Relaxed point defects in TaNbO4 (C2/m)

Each is one defect in a periodic cell, named by the atoms that it adds and removes. Nearby atoms may have rearranged, and its site needn't be the most stable one. Unless it was free, the lattice is the bulk crystal's, which may come from another functional.

O in place of one Ta atom (Nb12O49Ta11, charge +3), loosely relaxed in r2SCAN:
72
Lattice="4.0501 -5.8085 6.3352 4.0501 5.8085 6.3352 -9.1397 -5.8085 6.4357" pbc="T T T"
O 0.717 -0.279 1.173
O -2.755 -1.921 2.127
O -0.238 -0.095 2.139
Nb -0.488 -0.002 4.198
O 0.079 -1.932 4.253
O 1.806 -0.003 4.384
Ta 2.171 -1.916 4.572
Ta 2.167 1.911 4.568
Ta -4.39 -3.859 4.712
O -0.758 -3.884 6.271
O -0.775 0.001 6.319
O 2.169 -5.788 6.387
O 2.15 -2.031 6.378
O 2.137 2.03 6.373
O -6.465 -5.785 6.473
O -4.364 -3.793 6.489
Ta -0.747 -3.834 8.046
Ta -0.734 0.001 8.103
Nb 1.878 -5.801 8.423
O 4.055 -1.902 8.408
O 1.263 0.003 8.384
O 4.055 1.898 8.41
O 1.296 -3.877 8.46
O -5.113 -1.854 8.487
Nb 1.997 -1.922 8.457
Nb 1.996 1.931 8.457
Nb -4.672 -7.698 8.594
O -0.494 -5.806 8.582
Nb -4.675 -3.918 8.588
O -2.576 -3.788 8.561
O -0.455 -1.921 8.554
O -2.677 -0.006 8.64
O -0.455 1.924 8.556
O -4.672 -5.809 8.671
O -6.822 -7.901 8.796
O -6.85 -3.738 8.777
O -0.679 -7.74 10.529
O -0.675 -3.874 10.531
Nb 3.547 -1.904 10.494
O 5.946 -1.9 10.5
Nb 3.546 1.901 10.494
O 5.948 1.894 10.502
Nb -3.045 -7.754 10.65
O -2.47 -5.806 10.612
O 1.519 -5.823 10.61
Nb -3.051 -3.861 10.649
O 4.121 -3.89 10.557
O 1.48 -1.894 10.56
O -0.741 0 10.565
O 4.274 -0.002 10.604
O 1.479 1.903 10.559
O -2.441 -9.685 10.747
O -5.06 -7.718 10.734
O -5.068 -3.897 10.729
O -2.438 -1.931 10.76
Ta -0.363 -5.808 10.865
Ta 6.326 -0.001 10.934
Ta -0.339 -1.946 11.05
Nb -2.938 0.001 11.173
O 3.297 -1.94 12.603
O -3.15 -7.765 12.712
O -0.432 -5.811 12.711
O -3.148 -3.857 12.712
O -0.315 -2.005 12.827
Ta 3.306 -1.973 14.381
Ta -3.21 -7.788 14.518
Ta -3.211 -3.832 14.519
Nb -0.511 -5.81 14.655
O -1.055 -3.961 14.813
O 1.478 -2.021 14.895
O -2.781 -5.809 14.995
O -0.837 -5.803 16.934

O in place of one Ta atom (Nb12O49Ta11, charge -1, atomic moments summing to 1.8 μB), loosely relaxed in r2SCAN:
72
Lattice="4.0501 -5.8085 6.3352 4.0501 5.8085 6.3352 -9.1397 -5.8085 6.4357" pbc="T T T"
O -2.747 -1.861 2.131
O -0.109 0.037 2.199
O 1.818 -3.845 4.216
Nb -0.463 0.049 4.167
O -2.599 -3.812 4.296
O 0.097 -1.895 4.364
O 1.846 0.036 4.424
Ta 2.163 -1.868 4.605
Ta 2.191 1.946 4.627
Ta -4.444 -3.838 4.756
O -0.767 -3.911 6.322
O -0.634 0.12 6.325
O 2.224 -5.758 6.427
O 2.199 -1.984 6.416
O 2.181 2.07 6.431
O -4.431 -3.795 6.544
Ta -0.717 -3.829 8.102
Ta -0.644 0.044 8.095
O -0.314 -1.892 8.439
O 4.092 -1.889 8.444
Nb 2.019 -5.764 8.514
O 1.317 -3.862 8.46
Nb 2.034 -1.906 8.499
O 1.371 0.049 8.46
O -2.504 0.096 8.538
Nb 2.003 1.998 8.535
O 4.06 1.975 8.463
O -2.555 -7.808 8.591
O -0.506 -5.775 8.604
O -2.555 -3.765 8.579
O -5.148 -1.835 8.589
O -0.381 1.982 8.616
Nb -4.66 -7.671 8.671
O -4.7 -5.775 8.671
Nb -4.65 -3.873 8.661
O -6.847 -3.718 8.808
O -6.855 -7.823 8.851
O -2.11 -1.896 10.349
Nb 3.572 -1.882 10.519
O 5.96 -1.862 10.533
Nb 3.528 1.968 10.543
O -0.712 -7.711 10.576
O 1.478 -5.787 10.637
O -0.633 -3.839 10.603
O 4.183 -3.82 10.649
O 1.513 -1.889 10.586
O -0.635 0.043 10.636
O 4.214 0.044 10.635
Nb -3.018 -7.698 10.687
O -2.475 -5.742 10.67
O -5.08 -4.037 10.746
Nb -3.051 -3.671 10.719
Nb -3.058 -0.111 10.718
O -2.451 -9.69 10.799
O -5.053 -7.699 10.778
Ta -0.373 -5.768 11.023
Ta 6.275 0.059 10.982
Ta -0.294 -1.899 11.11
O -4.181 -1.851 11.512
O -3.394 -1.047 12.451
O 3.302 -1.89 12.654
O -3.126 -7.727 12.76
O -0.34 -5.811 12.813
O -3.122 -3.941 12.773
O -0.358 -1.916 12.896
Ta 3.339 -1.901 14.439
Ta -3.164 -7.742 14.567
Ta -3.193 -3.794 14.562
O -1.115 -3.861 14.807
Nb -0.497 -5.749 14.917
O -2.868 -5.761 15.061
O -1.021 -5.438 16.986

O in place of one Ta atom (Nb12O49Ta11, charge -2, atomic moments summing to 0.8 μB), loosely relaxed in r2SCAN:
72
Lattice="4.0501 -5.8085 6.3352 4.0501 5.8085 6.3352 -9.1397 -5.8085 6.4357" pbc="T T T"
O -2.767 -1.922 2.137
O -0.169 -0.032 2.234
Nb -0.487 -0.001 4.173
O -2.58 -3.865 4.265
O 0.123 -1.959 4.338
O 1.905 0.001 4.401
Ta 2.16 -1.913 4.589
Ta 2.161 1.916 4.588
Ta -4.422 -3.866 4.705
O -0.745 -3.902 6.296
O -0.546 -0.006 6.315
O 2.151 -5.806 6.445
O 2.187 -2.023 6.403
O 2.184 2.031 6.402
O -4.441 -3.848 6.489
O -7.762 -5.814 7.099
Ta -0.715 -3.874 8.078
Ta -0.639 0 8.083
O 4.063 -1.934 8.429
O -2.524 -0.002 8.366
O 1.383 0.001 8.444
O 4.06 1.928 8.432
O 1.287 -3.883 8.467
O -2.568 -3.823 8.511
Nb 2.004 -1.951 8.506
O -5.198 -1.896 8.502
Nb 2 1.956 8.504
Nb -4.676 -7.704 8.606
O -0.521 -5.808 8.576
Nb 1.97 -5.809 8.567
Nb -4.674 -3.907 8.608
O -0.384 -1.938 8.559
O -0.386 1.939 8.555
O -4.762 -5.806 8.695
O -6.884 -7.871 8.816
O -6.882 -3.744 8.815
O -0.693 -7.742 10.544
O -0.692 -3.87 10.543
Nb 3.545 -1.921 10.508
O 5.904 -1.903 10.525
Nb -2.955 0.002 10.534
O -0.643 0.002 10.504
Nb 3.545 1.92 10.513
O 5.905 1.904 10.525
Nb -3.033 -7.75 10.623
O -2.522 -5.807 10.591
Nb -3.032 -3.862 10.625
O -2.368 -1.977 10.57
O 1.471 -1.936 10.602
O 4.198 -0.001 10.609
O -5.059 -7.766 10.73
O 1.473 -5.802 10.716
O 4.175 -3.855 10.66
O -5.058 -3.842 10.731
Ta -0.371 -5.805 11.004
Ta -0.371 -1.936 11.039
Ta 6.274 0.001 11
O -2.761 0.006 12.468
O 3.31 -1.917 12.628
O -3.161 -7.802 12.71
O -3.163 -3.816 12.714
O -0.448 -5.804 12.789
O -0.392 -1.951 12.823
Ta 3.334 -1.935 14.411
Ta -3.193 -7.787 14.519
Ta -3.196 -3.829 14.523
O -1.15 -3.907 14.838
O 1.48 -1.985 14.843
Nb -0.525 -5.806 14.901
O -2.893 -5.808 15.015
O 1.683 -3.827 16.9
O -0.996 -5.803 17.032

O in place of one Nb atom (Nb11O49Ta12, charge +1), loosely relaxed in r2SCAN:
72
Lattice="4.0501 -5.8085 6.3352 4.0501 5.8085 6.3352 -9.1397 -5.8085 6.4357" pbc="T T T"
O -0.243 -1.173 1.998
O 1.934 -0.003 3.98
Nb -0.504 -3.854 4.276
O -2.541 -3.798 4.26
O 0.165 -2.079 4.452
Ta 2.092 -1.877 4.618
Ta 2.091 1.871 4.615
Ta -4.403 -3.868 4.727
O -0.764 -3.959 6.338
O 1.921 -5.832 6.433
O 2.224 -1.807 6.409
O -0.645 0 6.367
O 2.206 1.814 6.408
O -7.381 -5.834 6.506
O -4.376 -3.823 6.509
Ta -0.693 -3.893 8.121
Ta -0.633 -0.003 8.087
O 3.801 -4.618 8.174
Ta -7.851 -5.787 8.256
Nb 2.254 -5.815 8.425
O 1.339 -3.891 8.407
O 1.329 3.888 8.398
Nb 2.009 -1.96 8.478
O -5.234 -1.906 8.503
O 4.047 -1.876 8.507
O 4.044 1.873 8.511
Nb 2.007 1.962 8.48
Nb -4.622 -7.726 8.604
O -0.534 -5.814 8.575
Nb -4.615 -3.891 8.603
O -2.548 -3.785 8.587
O -0.335 -1.946 8.605
O -2.479 -0.003 8.634
O 1.486 0.002 8.599
O -0.338 1.942 8.611
O -6.934 -7.733 8.661
O -4.781 -5.81 8.674
O -6.927 -3.891 8.66
O 1.512 -5.81 10.293
O 5.959 -1.928 10.496
O 5.961 1.917 10.503
O -0.653 -7.736 10.567
O -0.652 -3.889 10.567
O 1.506 -2.01 10.592
Nb 3.543 -1.971 10.604
O 4.133 -0.006 10.582
O -5.089 -7.806 10.679
Nb -3.056 -7.744 10.667
O -2.431 -5.813 10.662
Nb -3.055 -3.881 10.667
O -5.092 -3.813 10.677
O 4.212 -3.756 10.732
Nb -3.057 -0.005 10.701
O -0.609 -0.003 10.694
O -2.394 -9.659 10.762
O -2.393 -1.967 10.752
Ta 6.214 -0.006 10.95
Ta -0.241 -5.812 10.986
Ta -0.353 -1.947 11.063
O -3.242 -7.725 12.749
O 3.28 -1.882 12.668
O -0.159 -5.809 12.786
O -3.246 -3.894 12.75
O -0.33 -1.988 12.845
Ta -3.214 -7.765 14.537
Ta -3.213 -3.849 14.539
Ta 3.349 -1.926 14.452
O -1.185 -3.906 14.839
Nb -0.468 -5.81 14.941
O 1.495 -2.039 14.921
O -2.938 -5.81 15.036
O -1.064 -5.811 17.08

O in place of one Nb atom (Nb11O49Ta12, charge -1), loosely relaxed in r2SCAN:
72
Lattice="4.0501 -5.8085 6.3352 4.0501 5.8085 6.3352 -9.1397 -5.8085 6.4357" pbc="T T T"
O 0.001 0.269 2.164
O -0.959 -2.082 2.764
O 2.015 0.03 4.106
O -2.523 -3.747 4.231
Nb -0.455 -3.728 4.211
Ta 2.078 1.932 4.617
Ta -4.402 -3.852 4.688
Ta 2.11 -1.814 4.75
O 0.237 -2.053 4.886
O -0.69 -4.029 6.305
O -0.618 0.116 6.338
O -7.303 -5.779 6.405
O 2.219 1.927 6.412
O 2.217 -5.774 6.497
O -4.338 -3.846 6.47
O 2.419 -1.73 6.509
Ta -0.586 -3.91 8.085
Ta -0.588 0.025 8.059
Ta -7.284 -5.762 8.199
O 1.437 -3.993 8.44
Nb 1.998 2.105 8.445
O -2.649 -7.763 8.546
O -5.255 -5.798 8.498
O -2.468 -3.846 8.539
O -5.19 -1.897 8.484
O -0.304 -1.946 8.534
Nb 2.013 -1.943 8.53
O 4.1 -1.896 8.514
O 1.445 0.111 8.521
O 4.039 1.575 8.478
O -7.105 -7.725 8.627
Nb -4.671 -7.746 8.633
Nb 2.237 -6.109 8.599
O -0.528 -5.829 8.603
O -6.947 -3.834 8.644
Nb -4.562 -3.848 8.596
O -2.465 0.029 8.555
O -0.348 1.997 8.592
O 1.454 -5.936 10.366
O 5.982 -1.846 10.505
O 5.933 1.976 10.491
Nb -3.105 -7.742 10.618
O -0.679 -7.74 10.556
Nb -3.057 -3.868 10.598
O -0.625 -3.874 10.557
O -5.122 -3.802 10.638
O 1.451 -1.94 10.576
Nb 3.508 -1.89 10.579
Nb -3.034 0.032 10.606
O -0.628 0.024 10.639
O -2.376 -9.647 10.724
O -5.141 -7.798 10.681
O -2.397 -5.822 10.724
O 4.235 -3.696 10.679
O -2.396 -1.919 10.685
O 4.19 0.093 10.707
Ta -0.349 -5.805 10.995
Ta 6.232 0.054 11.025
Ta -0.398 -1.93 11.056
O 3.021 -1.858 12.605
O -3.251 -7.726 12.729
O -3.289 -3.846 12.724
O -0.225 -5.784 12.786
O -0.388 -1.945 12.836
O 5.192 -1.858 14.254
Ta 3.217 -1.905 14.371
Ta -3.194 -7.701 14.513
Ta -3.264 -3.869 14.51
O -1.235 -3.871 14.804
Nb -0.485 -5.777 14.919
O -2.871 -5.785 14.967
O -1.055 -5.743 17.017

O in place of one Nb atom (Nb11O49Ta12, charge -3), loosely relaxed in r2SCAN:
72
Lattice="4.0501 -5.8085 6.3352 4.0501 5.8085 6.3352 -9.1397 -5.8085 6.4357" pbc="T T T"
O -0.15 -1.174 1.952
O 1.877 -0.003 4.04
O -2.579 -3.861 4.277
O 0.159 -2.058 4.449
Ta 2.059 -1.878 4.646
Ta 2.06 1.872 4.64
Ta -4.438 -3.869 4.722
O -0.747 -3.954 6.341
O -0.734 -0.007 6.326
O -7.403 -5.822 6.448
O 2.219 -1.842 6.438
O 2.215 1.841 6.433
O 2.03 -5.813 6.465
O -4.402 -3.851 6.507
Ta -0.641 -0.004 8.047
Ta -0.661 -3.903 8.124
Ta -7.665 -5.808 8.242
O 3.912 -4.649 8.262
O 1.373 -3.921 8.421
O 1.364 3.917 8.419
O -2.534 -7.737 8.549
O -5.409 -5.809 8.471
Nb 2.368 -5.819 8.474
O -2.529 -3.892 8.549
Nb 2.021 -1.954 8.534
O -5.192 -1.937 8.516
O 4.089 -1.853 8.499
O 1.356 0 8.466
O 4.087 1.842 8.498
Nb 2.019 1.954 8.529
Nb -4.649 -7.677 8.636
O -0.478 -5.813 8.603
Nb -4.648 -3.941 8.632
O -0.368 -1.953 8.603
O -2.484 -0.007 8.613
O -0.372 1.946 8.6
O -6.95 -7.779 8.684
O -6.943 -3.843 8.682
O 1.549 -5.811 10.319
O 5.982 -1.918 10.509
O 5.977 1.914 10.51
Nb -3.079 -7.7 10.61
O -0.616 -7.736 10.559
Nb -3.076 -3.926 10.611
O -0.615 -3.888 10.561
O 1.469 -1.947 10.615
Nb 3.527 -1.946 10.57
Nb 3.532 1.939 10.571
O -2.414 -9.647 10.726
O -5.132 -7.723 10.7
O -5.13 -3.891 10.699
O -2.413 -1.977 10.724
Nb -3.049 -0.004 10.661
O -0.678 -0.003 10.673
O 4.212 -0.004 10.653
O -2.306 -5.813 10.752
O 4.21 -3.757 10.771
Ta -0.219 -5.812 10.993
Ta 6.218 -0.003 10.983
Ta -0.39 -1.945 11.06
O -3.23 -7.729 12.74
O -3.23 -3.897 12.741
O 3.298 -1.869 12.675
O -0.14 -5.81 12.799
O -0.357 -1.957 12.845
Ta -3.193 -7.759 14.53
Ta -3.194 -3.867 14.53
Ta 3.383 -1.914 14.458
O -1.145 -3.872 14.85
O -2.849 -5.811 15.028
Nb -0.48 -5.809 14.96
O -1.057 -5.805 17.073

Nb in place of one Ta atom (Nb25O96Ta23, charge +1, atomic moments summing to 0.9 μB), loosely relaxed in r2SCAN:
144
Lattice="13.1898 0 -0.1005 2.5448 11.617 -6.3854 -2.5448 11.617 6.3854" pbc="T T T"
O 13.878 11.618 -6.395
Ta 11.004 9.674 -4.745
Nb 4.408 11.613 -4.708
Ta 11.004 13.557 -4.743
O 13.016 9.688 -4.362
O 13.014 13.547 -4.364
Nb 13.692 7.747 -4.283
O 9.144 9.658 -4.327
O 2.537 11.616 -4.264
O 11.281 11.619 -4.255
Nb 13.681 11.617 -4.302
Nb 7.079 13.556 -4.253
O 9.137 13.577 -4.32
Nb 13.692 15.486 -4.283
O 11.311 7.745 -4.247
O 4.742 9.653 -4.174
Nb 7.087 9.677 -4.241
O 6.498 11.626 -4.234
O 4.741 13.58 -4.177
O 11.309 15.485 -4.245
O 11.015 5.811 -2.275
O 11.005 9.684 -2.282
O 11.007 13.55 -2.277
O 11.014 17.422 -2.276
O 9.299 3.875 -2.167
O 13.171 3.873 -2.199
O 6.58 5.81 -2.15
Nb 8.639 5.81 -2.244
Nb 2.044 7.747 -2.194
O 4.418 7.74 -2.226
O 13.176 7.755 -2.198
Nb 8.636 9.674 -2.235
Nb 2.041 11.617 -2.194
O 4.443 11.619 -2.196
O 9.267 11.624 -2.215
O 13.173 11.618 -2.211
O 6.598 13.591 -2.152
Nb 8.646 13.559 -2.223
Nb 2.045 15.487 -2.195
O 4.419 15.491 -2.229
O 13.179 15.481 -2.197
O 6.58 17.423 -2.151
Nb 8.639 17.423 -2.245
O 9.299 19.356 -2.172
O 13.171 19.362 -2.2
O 2.707 5.809 -2.115
O 9.303 7.753 -2.148
O 2.71 9.69 -2.115
O 6.59 9.652 -2.145
O 2.713 13.546 -2.114
O 9.302 15.474 -2.139
O 2.709 17.423 -2.117
Ta 11.315 3.872 -1.786
Ta 11.322 7.742 -1.784
Ta 11.314 11.615 -1.806
Ta 11.327 15.493 -1.782
Ta 11.315 19.362 -1.787
Ta 4.721 5.806 -1.735
Ta 4.724 9.676 -1.74
Ta 4.726 13.555 -1.744
Ta 4.721 17.428 -1.735
O 8.442 1.939 -0.139
O 1.851 3.867 -0.093
O 8.454 5.808 -0.14
O 1.861 7.747 -0.091
O 8.458 9.698 -0.14
O 1.862 11.618 -0.096
O 8.461 13.536 -0.137
O 1.861 15.486 -0.092
O 8.454 17.422 -0.141
O 1.854 19.367 -0.092
O 8.445 21.294 -0.142
O 4.721 1.915 0.042
O 11.328 3.864 -0.001
O 4.739 5.807 0.05
O 11.336 7.742 -0.001
O 4.738 9.667 0.045
O 11.31 11.614 -0.022
O 4.741 13.564 0.041
O 11.338 15.492 0.001
O 4.739 17.424 0.049
O 11.328 19.368 -0.002
O 4.723 21.319 0.046
Ta 8.469 5.81 1.643
Ta 8.467 9.681 1.646
Ta 8.469 17.423 1.643
Ta 1.866 3.875 1.692
Ta 1.872 7.744 1.694
Ta 1.872 11.616 1.69
Ta 8.468 13.552 1.652
Ta 1.872 15.489 1.693
Ta 1.87 19.359 1.693
O 3.894 3.868 2.042
O 10.48 5.802 2.029
O 10.48 9.679 2.023
O 10.48 13.554 2.023
O 10.48 17.43 2.029
O 0.011 3.867 2.105
O 6.612 5.801 2.059
O 0.016 7.737 2.107
O 3.889 7.74 2.078
O 8.765 7.742 2.134
Nb 11.148 7.741 2.102
Nb 4.552 9.68 2.148
O 6.609 9.679 2.054
O 0.012 11.615 2.09
O 3.887 11.616 2.067
O 8.766 11.616 2.14
Nb 11.145 11.616 2.09
Nb 4.552 13.553 2.147
O 6.609 13.552 2.055
O 0.015 15.492 2.107
O 3.887 15.491 2.073
O 8.766 15.49 2.138
Nb 11.148 15.491 2.102
O 6.612 17.426 2.06
O 0.013 19.363 2.107
O 3.893 19.358 2.053
O 2.177 5.807 2.188
Nb 4.553 5.809 2.153
O 2.173 9.68 2.185
O 2.172 13.552 2.186
O 2.175 17.424 2.189
Nb 4.553 17.423 2.153
Nb 6.088 9.679 4.138
O 8.47 9.681 4.1
O 1.872 11.617 4.143
Nb 6.087 13.553 4.138
O 8.47 13.552 4.099
Nb -0.505 7.743 4.191
O 1.878 7.745 4.158
O 4.031 9.686 4.234
Nb -0.507 11.616 4.177
O 6.755 11.617 4.217
O 10.627 11.617 4.174
O 4.031 13.551 4.233
Nb -0.505 15.49 4.191
O 1.877 15.488 4.156
O 0.162 9.68 4.257
O 0.162 13.553 4.258
Ta 2.173 9.683 4.644
Ta 8.769 11.616 4.589
Ta 2.172 13.55 4.639
O -0.683 11.615 6.272
